Relaxed structures from a DFT study of an interstitial O at the 180° domain wall on (010) in polar orthorhombic (Pca21) Hf0.5Zr0.5O2

They can include metastable forms and reference structures, such as a clean host or a free molecule. Learned potentials proposed many of the starting structures, and made any amorphous part.

The defect with the wall at one place (Hf28O113Zr28, charge -2), relaxed in r2SCAN+rVV10:
169
Lattice="5.0629 5.2509 0 -5.0629 5.2509 0 0.001 0.0001 35.2089" pbc="T T T"
O -1.256 1.371 0.233
O -3.804 6.494 0.238
O 1.261 6.493 0.239
O -1.255 6.622 0.236
Hf 0.043 2.795 1.151
Zr -2.49 5.07 1.155
Zr 2.572 5.07 1.156
Hf 0.043 8.047 1.152
O -3.143 3.266 2.123
O 1.92 3.266 2.123
O -0.601 4.549 2.15
O -0.602 9.8 2.151
O -0.585 1.925 2.889
O -3.128 5.893 2.913
O 1.935 5.893 2.914
O -0.584 7.177 2.89
Hf 0.068 0.166 3.863
Hf 0.068 5.416 3.863
Zr -2.463 7.699 3.856
Zr 2.599 7.699 3.857
O -1.189 3.85 4.825
O -3.736 4.011 4.823
O 1.327 4.011 4.823
O -1.189 9.101 4.826
O 1.326 1.385 5.239
O -1.19 6.476 5.237
O 3.873 6.476 5.237
O 1.326 6.636 5.24
Hf 0.067 2.792 6.203
Zr -2.465 5.075 6.211
Zr 2.598 5.075 6.211
Hf 0.067 8.043 6.203
O -3.131 3.269 7.15
O 1.932 3.269 7.15
O -0.587 4.553 7.174
O -0.587 9.804 7.174
O -0.608 1.925 7.912
O -3.149 5.895 7.94
O 1.914 5.895 7.94
O -0.608 7.176 7.912
Hf 0.036 0.173 8.915
Hf 0.037 5.425 8.915
Zr -2.497 7.699 8.911
Zr 2.566 7.698 8.912
O 1.252 3.872 9.826
O -1.263 4.001 9.827
O 3.8 4.001 9.828
O 1.253 9.123 9.825
O 1.285 1.366 10.268
O -1.23 6.507 10.272
O 3.833 6.507 10.272
O 1.285 6.617 10.269
Hf -0.005 2.801 11.237
Zr -2.535 5.072 11.245
Zr 2.528 5.072 11.247
Hf -0.006 8.052 11.237
O -1.883 3.266 12.157
O 0.639 4.559 12.187
O -1.883 8.517 12.158
O 0.64 9.811 12.185
O 0.646 1.918 12.921
O -1.87 5.908 12.947
O 3.19 5.905 12.948
O 0.645 7.171 12.923
Zr -2.542 7.705 13.948
Zr 2.522 7.711 13.947
Hf -0.008 0.167 13.951
Hf -0.011 5.419 13.951
O 1.23 3.848 14.864
O -1.29 4.027 14.86
O 3.777 4.017 14.866
O 1.231 9.101 14.861
O -1.253 1.39 15.272
O -3.796 6.478 15.267
O 1.264 6.482 15.271
O -1.253 6.644 15.282
Hf -0.017 2.8 16.296
Zr -2.539 5.082 16.319
Zr 2.518 5.077 16.299
Hf -0.003 8.051 16.294
O -1.874 3.272 17.192
O 0.647 4.569 17.215
O -1.843 8.537 17.224
O 0.654 9.812 17.209
O 0.693 1.904 17.927
O 0.716 7.164 17.948
O -1.81 5.929 17.99
O 3.238 5.912 17.961
Hf 0.027 0.169 19.001
Hf 0.042 5.454 19.005
Zr -2.496 7.714 19.022
Zr 2.576 7.683 19.012
O -3.753 3.929 19.818
O 1.277 3.93 19.81
O -1.213 3.951 19.816
O -1.228 9.222 20.005
O -1.229 1.304 20.309
O -3.734 6.48 20.253
O 1.315 6.509 20.372
O -1.155 6.73 20.354
Hf -0.115 2.732 21.34
Zr -2.323 5.153 21.331
Hf 0.22 8.241 21.341
Zr 2.355 4.87 21.379
O -2.303 3.154 22.019
O -0.053 4.693 22.043
O 1.744 2.951 22.178
O -4.123 4.833 22.243
O -1.209 9.207 22.594
O -0.523 1.782 23.08
O -1.882 6.047 23.102
O 2.163 5.682 23.235
O 0.423 7.4 23.173
Hf -0.013 0.026 23.941
Hf 0.074 5.499 23.928
Zr 2.556 7.611 23.908
Zr -2.318 7.873 23.903
O 1.315 3.836 24.945
O -1.188 4.01 24.901
O -3.713 3.858 24.953
O -1.184 9.261 25.096
O -3.762 6.512 25.172
O 3.809 6.536 25.426
O -1.185 6.624 25.43
O 1.296 6.549 25.484
Hf 0.022 2.752 26.201
Zr -2.475 5.11 26.211
Zr 2.53 5.082 26.332
Hf 0.084 8.039 26.329
O -1.816 3.283 27.27
O -4.319 4.548 27.326
O 0.68 4.509 27.324
O -1.792 8.548 27.357
O 0.691 1.899 27.981
O -1.841 5.887 28.057
O 3.203 5.897 28.099
O 0.673 7.179 28.092
Hf 0.006 0.16 28.976
Hf -0.003 5.405 28.982
Zr -2.532 7.682 28.97
Zr 2.548 7.721 28.965
O 1.271 3.84 29.996
O -1.245 4.012 29.999
O 3.827 4.014 30.008
O 1.276 9.101 30.001
O -1.268 1.401 30.406
O -3.829 6.463 30.394
O 1.245 6.468 30.42
O -1.277 6.633 30.412
Hf 0.002 2.787 31.33
Zr -2.535 5.077 31.334
Zr 2.534 5.08 31.323
Hf 0.001 8.034 31.323
O -1.861 3.277 32.326
O -1.864 8.522 32.325
O 0.656 4.541 32.35
O 0.657 9.789 32.351
O 0.654 1.924 33.083
O -1.874 5.885 33.117
O 3.192 5.888 33.11
O 0.647 7.181 33.091
Hf 0.004 0.169 34.038
Hf 0.004 5.421 34.038
Zr -2.524 7.694 34.03
Zr 2.536 7.693 34.029
O -1.222 3.876 35
O -3.769 3.988 35.004
O 1.294 3.988 35.003
O -1.221 9.129 35.001

The defect with the wall at one place (Hf28O113Zr28, charge -2), relaxed in r2SCAN+rVV10:
169
Lattice="5.0629 5.2509 0 -5.0629 5.2509 0 0.001 0.0001 35.2089" pbc="T T T"
O -1.22 1.366 0.218
O -3.768 6.506 0.222
O 1.295 6.506 0.221
O -1.22 6.617 0.219
Hf 0.07 2.8 1.186
Zr -2.464 5.072 1.197
Zr 2.599 5.072 1.195
Hf 0.07 8.052 1.187
O -3.115 3.265 2.107
O 1.947 3.265 2.106
O -0.574 4.559 2.136
O -0.575 9.811 2.134
O -0.581 1.918 2.871
O -3.126 5.905 2.898
O 1.934 5.907 2.896
O -0.581 7.171 2.872
Hf 0.073 0.166 3.901
Hf 0.075 5.418 3.9
Zr -2.458 7.711 3.896
Zr 2.607 7.704 3.897
O -1.166 3.847 4.813
O -3.712 4.017 4.815
O 1.354 4.027 4.809
O -1.166 9.1 4.809
O 1.317 1.39 5.221
O -1.2 6.482 5.22
O 3.86 6.477 5.217
O 1.317 6.644 5.231
Hf 0.081 2.8 6.245
Zr -2.454 5.077 6.248
Hf 0.067 8.05 6.243
Zr 2.603 5.081 6.268
O 1.939 3.271 7.14
O -3.156 3.286 7.174
O -0.583 4.569 7.164
O -0.59 9.811 7.158
O -0.63 1.904 7.877
O -3.175 5.912 7.909
O 1.874 5.929 7.939
O -0.652 7.163 7.897
Hf 0.037 0.169 8.95
Hf 0.022 5.454 8.955
Zr -2.512 7.683 8.961
Zr 2.56 7.714 8.97
O -1.213 3.929 9.759
O 1.278 3.952 9.765
O -1.245 9.179 9.768
O -3.771 3.972 9.954
O 3.798 6.479 10.202
O -1.251 6.508 10.322
O -3.771 6.558 10.255
O 1.219 6.73 10.303
Hf 0.179 2.733 11.288
Zr -2.29 4.868 11.331
Zr 2.387 5.154 11.28
Hf -0.155 8.239 11.289
O 2.362 3.155 11.968
O 0.113 4.694 11.992
O -1.681 2.951 12.128
O 4.185 4.832 12.194
O -3.791 3.954 12.543
O 0.586 1.78 13.029
O 1.944 6.049 13.05
O -0.364 7.4 13.121
O -2.103 5.681 13.186
Hf -4.986 5.277 13.889
Hf -0.011 5.499 13.878
Zr -2.493 7.611 13.857
Zr 2.383 7.873 13.854
O -1.251 3.836 14.894
O 1.251 4.011 14.851
O -1.286 9.108 14.903
O -3.815 4.009 15.045
O 3.825 6.511 15.12
O -3.745 6.537 15.376
O -1.232 6.548 15.434
O 1.248 6.625 15.378
Hf 0.042 2.751 16.152
Zr 2.538 5.11 16.16
Zr -2.466 5.083 16.281
Hf -0.02 8.039 16.279
O 1.88 3.283 17.219
O -0.616 4.509 17.274
O 4.383 4.547 17.276
O 1.856 8.547 17.306
O -0.627 1.899 17.93
O -3.139 5.897 18.049
O 1.905 5.887 18.006
O -0.609 7.179 18.042
Hf 0.058 0.16 18.926
Hf 0.067 5.405 18.931
Zr -2.484 7.72 18.915
Zr 2.597 7.682 18.92
O -1.207 3.839 19.946
O 1.309 4.011 19.949
O -3.763 4.013 19.957
O -1.212 9.1 19.951
O 3.893 6.462 20.343
O 1.332 1.401 20.356
O -1.181 6.467 20.369
O 1.341 6.633 20.362
Hf 0.063 2.787 21.28
Zr -2.469 5.079 21.273
Zr 2.6 5.077 21.284
Hf 0.063 8.034 21.273
O -3.135 3.271 22.275
O 1.925 3.276 22.276
O -0.591 4.541 22.3
O -0.593 9.789 22.301
O -0.59 1.924 23.032
O -0.582 7.181 23.041
O -3.128 5.888 23.059
O 1.938 5.884 23.067
Hf 0.061 0.169 23.988
Hf 0.06 5.421 23.988
Zr -2.471 7.692 23.979
Zr 2.588 7.694 23.98
O 1.287 3.876 24.95
O -1.229 3.987 24.953
O 3.834 3.988 24.954
O 1.286 9.128 24.95
O -1.196 1.243 25.396
O 1.319 1.37 25.392
O -1.197 6.493 25.398
O 1.319 6.622 25.395
Hf 0.021 2.795 26.31
Zr -2.509 5.069 26.315
Zr 2.554 5.07 26.314
Hf 0.021 8.046 26.311
O -1.856 3.266 27.281
O 0.665 4.549 27.309
O -1.856 8.517 27.282
O 0.666 9.799 27.309
O 0.649 1.925 28.047
O 0.648 7.176 28.048
O -1.87 5.892 28.073
O 3.193 5.893 28.072
Hf -0.004 0.165 29.022
Hf -0.004 5.416 29.022
Zr -2.535 7.699 29.016
Zr 2.528 7.699 29.015
O 1.254 3.85 29.984
O -1.262 4.01 29.982
O 3.8 4.01 29.982
O 1.254 9.101 29.984
O -1.261 1.385 30.398
O -3.808 6.476 30.396
O 1.255 6.476 30.396
O -1.261 6.636 30.398
Hf -0.002 2.792 31.362
Zr -2.534 5.075 31.369
Zr 2.529 5.075 31.37
Hf -0.002 8.043 31.362
O -1.867 3.269 32.308
O 0.651 4.553 32.332
O -1.867 8.52 32.308
O 0.651 9.804 32.332
O 0.673 1.925 33.071
O -1.849 5.894 33.099
O 3.214 5.894 33.099
O 0.672 7.176 33.071
Hf 0.029 0.173 34.074
Hf 0.029 5.424 34.074
Zr -2.501 7.698 34.071
Zr 2.562 7.699 34.07
O -1.187 3.871 34.984
O -3.734 4.001 34.986
O 1.329 4.001 34.986
O -1.187 9.123 34.983

The defect with the wall at one place (Hf28O113Zr28, charge -2), relaxed in r2SCAN+rVV10:
169
Lattice="5.0629 5.2509 0 -5.0629 5.2509 0 0.001 0.0001 35.2089" pbc="T T T"
O -1.242 1.368 0.229
O -3.79 6.499 0.232
O 1.273 6.499 0.232
O -1.242 6.619 0.229
Hf 0.052 2.798 1.171
Zr -2.481 5.07 1.178
Zr 2.581 5.07 1.178
Hf 0.052 8.049 1.171
O -3.132 3.264 2.117
O 1.931 3.264 2.117
O -0.59 4.554 2.145
O -0.591 9.805 2.145
O -0.585 1.922 2.884
O -3.129 5.899 2.908
O 1.934 5.899 2.908
O -0.584 7.173 2.884
Hf 0.069 0.166 3.884
Hf 0.069 5.417 3.884
Zr -2.462 7.703 3.879
Zr 2.601 7.703 3.879
O -1.179 3.85 4.82
O -3.726 4.014 4.818
O 1.338 4.014 4.818
O -1.178 9.101 4.821
O 1.321 1.385 5.234
O -1.195 6.479 5.232
O 3.867 6.479 5.232
O 1.32 6.636 5.235
Hf 0.072 2.795 6.224
Zr -2.46 5.075 6.233
Zr 2.602 5.075 6.235
Hf 0.071 8.046 6.225
O -3.125 3.266 7.143
O 1.937 3.267 7.144
O -0.581 4.559 7.169
O -0.582 9.809 7.171
O -0.612 1.923 7.908
O -3.156 5.9 7.934
O 1.907 5.901 7.936
O -0.615 7.172 7.909
Hf 0.035 0.174 8.939
Hf 0.031 5.427 8.938
Zr -2.501 7.699 8.934
Zr 2.564 7.704 8.934
O 1.246 3.87 9.816
O -1.273 4.011 9.818
O 3.793 4.001 9.825
O 1.248 9.123 9.815
O 1.279 1.367 10.267
O -1.238 6.513 10.278
O 3.824 6.509 10.269
O 1.278 6.62 10.267
Hf -0.014 2.809 11.259
Zr -2.535 5.072 11.281
Zr 2.521 5.068 11.262
Hf -0.002 8.06 11.256
O -1.906 3.254 12.135
O 0.615 4.587 12.158
O -1.877 8.519 12.166
O 0.624 9.83 12.153
O 0.643 1.924 12.918
O 3.194 5.893 12.949
O 0.672 7.183 12.934
O -1.853 5.914 12.975
Hf 0.013 0.173 13.966
Hf 0.024 5.459 13.969
Zr -2.511 7.711 13.988
Zr 2.561 7.679 13.977
O -3.759 3.94 14.776
O -1.219 3.936 14.772
O 1.272 3.943 14.765
O -1.232 9.212 14.961
O -3.75 6.488 15.223
O 1.299 6.517 15.338
O 3.817 6.542 15.284
O -1.169 6.725 15.32
Hf -0.121 2.729 16.299
Zr 2.353 4.88 16.331
Zr -2.33 5.149 16.293
Hf 0.216 8.245 16.304
O -2.329 3.146 16.975
O -0.081 4.688 17.002
O 1.736 2.962 17.137
O -4.132 4.836 17.204
O -1.217 9.221 17.552
O -0.533 1.785 18.041
O -1.9 6.046 18.066
O 0.395 7.405 18.14
O 2.142 5.688 18.185
Hf -0.013 0.032 18.905
Hf 0.062 5.498 18.886
Zr 2.545 7.609 18.87
Zr -2.316 7.879 18.856
O 1.315 3.836 19.904
O -3.716 3.857 19.914
O -1.192 4.011 19.863
O -3.768 6.511 20.134
O -1.185 9.265 20.056
O 1.289 6.546 20.441
O 3.802 6.539 20.384
O -1.191 6.626 20.391
Hf 0.021 2.751 21.16
Zr -2.477 5.112 21.172
Zr 2.526 5.083 21.292
Hf 0.081 8.039 21.289
O -1.813 3.285 22.233
O -4.316 4.545 22.289
O 0.683 4.506 22.288
O -1.788 8.551 22.32
O 0.693 1.897 22.938
O -1.839 5.888 23.017
O 0.675 7.177 23.049
O 3.205 5.898 23.058
Hf 0.005 0.159 23.935
Hf -0.004 5.405 23.942
Zr -2.534 7.683 23.93
Zr 2.548 7.722 23.925
O 1.272 3.834 24.964
O -1.243 4.018 24.968
O 3.829 4.019 24.977
O 1.277 9.095 24.97
O -1.269 1.41 25.363
O -3.83 6.454 25.35
O 1.244 6.459 25.377
O -1.278 6.642 25.369
Hf 0.007 2.783 26.295
Zr -2.531 5.081 26.299
Zr 2.539 5.084 26.288
Hf 0.007 8.029 26.288
O -1.823 3.295 27.314
O 0.696 4.52 27.34
O -1.826 8.541 27.314
O 0.697 9.768 27.34
O 0.68 1.903 28.024
O 3.22 5.908 28.05
O 0.672 7.16 28.033
O -1.846 5.905 28.057
Hf -0.009 0.158 29.001
Hf -0.008 5.41 29.001
Zr -2.538 7.703 28.992
Zr 2.521 7.702 28.991
O 1.254 3.84 30
O -1.263 4.016 29.997
O 3.8 4.017 29.998
O 1.254 9.092 30.001
O -1.28 1.391 30.399
O -3.827 6.466 30.399
O 1.237 6.466 30.4
O -1.279 6.642 30.402
Hf -0.012 2.787 31.347
Hf -0.011 8.038 31.348
Zr -2.543 5.077 31.352
Zr 2.52 5.076 31.353
O -1.872 3.271 32.321
O 0.646 4.545 32.346
O -1.872 8.522 32.322
O 0.647 9.796 32.346
O 0.657 1.925 33.08
O -1.866 5.89 33.108
O 3.197 5.891 33.108
O 0.657 7.175 33.08
Hf 0.011 0.171 34.059
Hf 0.011 5.422 34.059
Zr -2.519 7.695 34.053
Zr 2.544 7.695 34.053
O -1.21 3.874 34.995
O -3.757 3.993 34.998
O 1.306 3.993 34.998
O -1.21 9.125 34.995

The defect with the wall at one place (Hf28O113Zr28, charge -2), relaxed in r2SCAN+rVV10:
169
Lattice="5.0629 5.2509 0 -5.0629 5.2509 0 0.001 0.0001 35.2089" pbc="T T T"
O -1.26 1.378 0.23
O -3.808 6.508 0.232
O 1.255 6.508 0.232
O -1.26 6.629 0.23
Hf 0.036 2.806 1.166
Zr -2.498 5.079 1.172
Zr 2.565 5.078 1.172
Hf 0.035 8.057 1.166
O -3.149 3.274 2.115
O 1.914 3.273 2.115
O -0.608 4.561 2.143
O -0.608 9.812 2.143
O -0.598 1.93 2.879
O -3.143 5.906 2.903
O 1.92 5.906 2.903
O -0.598 7.181 2.878
Hf 0.058 0.172 3.876
Hf 0.057 5.423 3.875
Zr -2.474 7.712 3.87
Zr 2.59 7.711 3.869
O -1.191 3.852 4.819
O -3.737 4.026 4.82
O 1.325 4.026 4.817
O -1.19 9.103 4.82
O 1.309 1.399 5.224
O -1.208 6.478 5.221
O 3.855 6.478 5.222
O 1.309 6.651 5.224
Hf 0.055 2.796 6.217
Zr -2.474 5.086 6.226
Zr 2.585 5.087 6.226
Hf 0.055 8.046 6.216
O -3.171 3.293 7.166
O 1.896 3.289 7.159
O -0.623 4.547 7.183
O -0.629 9.792 7.19
O -0.646 1.907 7.879
O -3.189 5.93 7.904
O 1.876 5.926 7.905
O -0.647 7.155 7.877
Hf 0.041 0.169 8.921
Hf 0.04 5.417 8.928
Zr -2.485 7.717 8.917
Zr 2.571 7.721 8.927
O -1.197 3.846 9.838
O -3.747 4.044 9.85
O 1.322 4.027 9.84
O -1.187 9.094 9.858
O 1.29 1.401 10.245
O -1.229 6.483 10.247
O 1.282 6.655 10.239
O 3.839 6.475 10.252
Hf 0.053 2.792 11.267
Zr -2.499 5.108 11.289
Zr 2.582 5.068 11.278
Hf 0.043 8.051 11.276
O -3.156 3.284 12.154
O 1.898 3.268 12.178
O -0.622 4.563 12.166
O -0.64 9.791 12.265
O -0.631 1.896 12.929
O 1.844 5.936 12.892
O -0.695 7.182 12.924
O -3.197 5.92 12.977
Hf -0.025 5.429 13.924
Zr 2.588 7.715 13.918
Zr -2.533 7.751 14.025
Hf 0.007 0.149 14.052
O -3.75 3.925 14.838
O -1.241 3.945 14.783
O 1.248 3.998 14.776
O -1.236 9.169 15.046
O 1.212 6.679 15.143
O 1.24 1.382 15.325
O -1.297 6.511 15.317
O 3.768 6.483 15.315
Hf 0.039 2.863 16.317
Zr -2.472 4.992 16.301
Hf 0.047 7.979 16.276
Zr 2.292 5.279 16.398
O -0.074 4.816 17.011
O -1.942 3.156 17.1
O 2.048 3.371 17.08
O 0.656 9.709 17.18
O 1.297 6.746 17.635
O 3.367 5.623 18.059
O -0.817 7.597 18.063
O 0.267 1.994 18.162
O -2.436 5.741 18.205
Hf -0.216 5.723 18.829
Zr 2.372 2.494 18.885
Hf -4.93 5.32 18.934
Zr 2.731 7.585 18.913
O -1.174 4.044 19.883
O 1.356 9.028 19.902
O 1.308 3.895 19.964
O 3.882 4.062 20.035
O 1.233 6.519 20.226
O -1.256 1.373 20.425
O -3.814 6.503 20.396
O -1.294 6.633 20.437
Hf 0.035 2.822 21.244
Zr -2.491 5.071 21.236
Zr 2.529 5.103 21.247
Hf 0.02 8.053 21.241
O -1.801 3.312 22.275
O -4.337 4.524 22.303
O 0.698 4.54 22.322
O -1.814 8.576 22.318
O 0.655 1.935 23.021
O -1.861 5.907 23.047
O 0.688 7.166 22.99
O 3.204 5.913 23.051
Hf -0.013 0.17 23.939
Zr -2.55 7.711 23.942
Zr 2.527 7.713 23.937
Hf -0.018 5.429 23.96
O 1.26 3.855 24.985
O -1.255 4.028 24.978
O 3.811 4.034 24.988
O 1.261 9.1 24.977
O -1.291 1.414 25.38
O -3.843 6.465 25.379
O 1.225 6.477 25.372
O -1.29 6.664 25.38
Hf -0.01 2.792 26.299
Zr -2.545 5.092 26.301
Zr 2.521 5.095 26.3
Hf -0.01 8.049 26.3
O -1.842 3.304 27.322
O 0.676 4.533 27.348
O -1.842 8.557 27.324
O 0.68 9.782 27.35
O 0.656 1.92 28.039
O 0.657 7.171 28.038
O -1.865 5.918 28.063
O 3.2 5.918 28.064
Hf -0.025 0.171 29.008
Hf -0.026 5.422 29.006
Zr -2.557 7.713 28.997
Zr 2.506 7.713 28.997
O 1.238 3.854 30.005
O -1.278 4.026 30.002
O 3.785 4.027 30.003
O 1.238 9.104 30.006
O -1.296 1.402 30.408
O -3.844 6.478 30.407
O 1.22 6.478 30.406
O -1.297 6.653 30.408
Hf -0.028 2.798 31.349
Hf -0.028 8.049 31.349
Zr -2.56 5.087 31.354
Zr 2.503 5.087 31.354
O -1.89 3.282 32.324
O 0.628 4.556 32.348
O -1.89 8.533 32.324
O 0.628 9.806 32.348
O 0.637 1.936 33.084
O -1.885 5.899 33.111
O 3.178 5.899 33.111
O 0.637 7.187 33.084
Hf -0.007 0.181 34.058
Hf -0.007 5.432 34.058
Zr -2.537 7.704 34.051
Zr 2.527 7.704 34.051
O -1.227 3.883 34.994
O -3.775 4.003 34.997
O 1.288 4.003 34.997
O -1.227 9.134 34.994

The defect with the wall at one place (Hf28O113Zr28, charge -2), relaxed in r2SCAN+rVV10:
169
Lattice="5.0629 5.2509 0 -5.0629 5.2509 0 0.001 0.0001 35.2089" pbc="T T T"
O -1.236 1.381 0.229
O -3.783 6.511 0.231
O 1.28 6.511 0.232
O -1.236 6.632 0.229
Hf 0.061 2.81 1.166
Zr -2.473 5.082 1.171
Zr 2.59 5.082 1.171
Hf 0.061 8.061 1.166
O -3.123 3.277 2.115
O 1.94 3.277 2.115
O -0.583 4.564 2.143
O -0.582 9.815 2.143
O -0.571 1.933 2.878
O -3.116 5.91 2.902
O 1.947 5.91 2.903
O -0.571 7.184 2.878
Hf 0.086 0.174 3.876
Hf 0.087 5.425 3.875
Zr -2.445 7.714 3.869
Zr 2.618 7.714 3.87
O -1.161 3.854 4.822
O -3.707 4.029 4.819
O 1.354 4.029 4.818
O -1.161 9.105 4.819
O -1.178 1.23 5.222
O 1.339 1.402 5.224
O -1.178 6.48 5.221
O 1.339 6.654 5.225
Hf 0.087 2.798 6.219
Zr -2.445 5.089 6.226
Zr 2.617 5.088 6.227
Hf 0.084 8.048 6.217
O -3.141 3.295 7.165
O 1.93 3.29 7.159
O -0.597 4.544 7.192
O -0.593 9.798 7.186
O -0.612 1.905 7.88
O -3.158 5.931 7.905
O 1.906 5.929 7.905
O -0.612 7.159 7.877
Hf 0.079 0.167 8.923
Hf 0.073 5.415 8.93
Zr -2.456 7.718 8.926
Zr 2.607 7.717 8.918
O 1.353 4.032 9.836
O -1.156 9.102 9.845
O -1.166 3.835 9.851
O -3.698 4.039 9.861
O -1.2 6.475 10.235
O 3.871 6.478 10.248
O 1.321 1.395 10.252
O 1.326 6.658 10.253
Hf 0.067 2.776 11.276
Zr -2.452 5.089 11.29
Zr 2.618 5.089 11.28
Hf 0.089 8.067 11.272
O 1.934 3.271 12.14
O -3.144 3.298 12.242
O -0.571 4.559 12.172
O -0.591 9.818 12.213
O 1.925 5.944 12.948
O -0.644 7.153 12.869
O -0.612 1.915 12.956
O -3.195 5.895 12.963
Hf 0.082 5.424 13.913
Zr -2.53 7.715 13.93
Hf 0.03 0.137 14.037
Zr 2.589 7.742 14.051
O -1.171 3.964 14.826
O 1.305 3.953 14.767
O -1.238 9.13 14.815
O -3.758 3.966 15.062
O -1.26 6.472 15.153
O 1.248 1.375 15.308
O 3.824 6.492 15.342
O 1.273 6.65 15.303
Hf 0.093 2.903 16.311
Zr 2.579 5.014 16.341
Zr -2.44 5.184 16.302
Hf -0.147 7.848 16.358
O 2.299 3.053 16.989
O -1.859 3.413 17.143
O 0.533 4.758 17.102
O -0.49 9.673 17.161
O -1.208 6.498 17.65
O 0.918 7.465 18.013
O -3.318 5.558 18.077
O 0.032 2.102 18.197
O 2.821 5.828 18.216
Hf -0.123 0.133 18.903
Zr -2.343 2.552 18.923
Hf 0.213 5.599 18.917
Zr -2.716 7.478 18.85
O 1.333 3.881 19.878
O -1.149 4.12 19.892
O -1.215 9.213 19.949
O 1.339 9.101 20.008
O -1.242 6.617 20.24
O -1.224 1.363 20.423
O -3.798 6.547 20.437
O 1.3 6.547 20.424
Hf 0.051 2.837 21.24
Zr -2.496 5.099 21.232
Zr 2.583 5.072 21.238
Hf 0.025 8.052 21.245
O -1.794 3.321 22.262
O -4.358 4.534 22.326
O 0.728 4.546 22.299
O -1.815 8.551 22.29
O 0.66 1.953 23.027
O -1.831 5.926 23.02
O 0.666 7.195 23.032
O 3.202 5.912 23.05
Hf 0.006 5.435 23.95
Zr -2.536 7.715 23.947
Zr 2.532 7.721 23.925
Hf -0.007 0.186 23.95
O 1.275 3.864 24.979
O -1.242 4.036 24.969
O 3.822 4.033 24.979
O 1.278 9.109 24.984
O -1.281 1.422 25.38
O -3.823 6.477 25.377
O 1.24 6.479 25.378
O -1.276 6.663 25.374
Hf 0.004 2.801 26.296
Zr -2.527 5.095 26.299
Zr 2.536 5.101 26.3
Hf 0.007 8.05 26.295
O -1.824 3.312 27.32
O -4.37 4.536 27.347
O 0.693 4.538 27.345
O -1.827 8.56 27.319
O 0.672 1.926 28.035
O 0.674 7.177 28.037
O -1.847 5.923 28.062
O 3.216 5.923 28.063
Hf -0.007 0.177 29.005
Hf -0.008 5.428 29.004
Zr -2.539 7.718 28.994
Zr 2.524 7.718 28.996
O 1.257 3.859 30.003
O -1.259 4.032 30.001
O 3.804 4.032 30.001
O 1.258 9.11 30.004
O -1.277 1.407 30.407
O -3.824 6.483 30.404
O 1.239 6.483 30.405
O -1.277 6.658 30.407
Hf -0.007 2.803 31.347
Hf -0.008 8.053 31.347
Zr -2.539 5.092 31.352
Zr 2.523 5.092 31.352
O -1.868 3.287 32.323
O 0.65 4.56 32.347
O -1.868 8.538 32.322
O 0.65 9.811 32.347
O 0.66 1.941 33.082
O -1.862 5.904 33.11
O 3.201 5.904 33.11
O 0.66 7.192 33.082
Hf 0.017 0.185 34.057
Hf 0.017 5.436 34.057
Zr -2.513 7.708 34.05
Zr 2.55 7.708 34.05
O -1.202 3.886 34.993
O -3.75 4.007 34.996
O 1.313 4.007 34.997
O -1.202 9.137 34.993
